Relaxed crystal structures

ErBr3 (P-31m), relaxed in r2SCAN+rVV10:
{"group": "P-31m", "cell": {"a": 6.961, "c": 6.374}, "sites": [["Er", "2c", "1/3", "2/3", 0], ["Br", "6k", 0.3476, 0, 0.247]]}

ErI3 (R-3), relaxed in r2SCAN+rVV10:
{"group": "R-3", "cell": {"a": 7.434, "c": 20.809}, "sites": [["Er", "6c", 0, 0, 0.3337], ["I", "18f", 0.3434, 0.0008, 0.0835]]}

LiErTe2 (R-3m), relaxed in r2SCAN+rVV10:
{"group": "R-3m", "cell": {"a": 4.29, "c": 21.023}, "sites": [["Er", "3a", 0, 0, 0], ["Li", "3b", 0, 0, 0.5], ["Te", "6c", 0, 0, 0.249]]}

LiErTe2 (P3m1), relaxed in r2SCAN+rVV10:
{"group": "P3m1", "cell": {"a": 4.349, "c": 7.446}, "sites": [["Er", "1a", 0, 0, 0], ["Te", "1b", "1/3", "2/3", 0.2482], ["Te", "1c", "2/3", "1/3", 0.7798], ["Li", "1c", "2/3", "1/3", 0.4158]]}

NaErTe2 (R-3m), relaxed in r2SCAN+rVV10:
{"group": "R-3m", "cell": {"a": 4.362, "c": 22.236}, "sites": [["Er", "3a", 0, 0, 0], ["Na", "3b", 0, 0, 0.5], ["Te", "6c", 0, 0, 0.2554]]}

Li2ErYTe4 (R-3m), relaxed in r2SCAN+rVV10:
{"group": "R-3m", "cell": {"a": 4.315, "c": 42.061}, "sites": [["Er", "3a", 0, 0, 0], ["Y", "3b", 0, 0, 0.5], ["Li", "6c", 0, 0, 0.2503], ["Te", "6c", 0, 0, 0.3752], ["Te", "6c", 0, 0, 0.1239]]}

Li2ErYTe4 (R-3m), relaxed in rev-vdW-DF2:
{"group": "R-3m", "cell": {"a": 4.302, "c": 41.878}, "sites": [["Er", "3a", 0, 0, 0], ["Y", "3b", 0, 0, 0.5], ["Li", "6c", 0, 0, 0.2502], ["Te", "6c", 0, 0, 0.3757], ["Te", "6c", 0, 0, 0.1236]]}

KErTe2 (R-3m), relaxed in rev-vdW-DF2:
{"group": "R-3m", "cell": {"a": 4.435, "c": 24.275}, "sites": [["Er", "3a", 0, 0, 0], ["K", "3b", 0, 0, 0.5], ["Te", "6c", 0, 0, 0.2634]]}
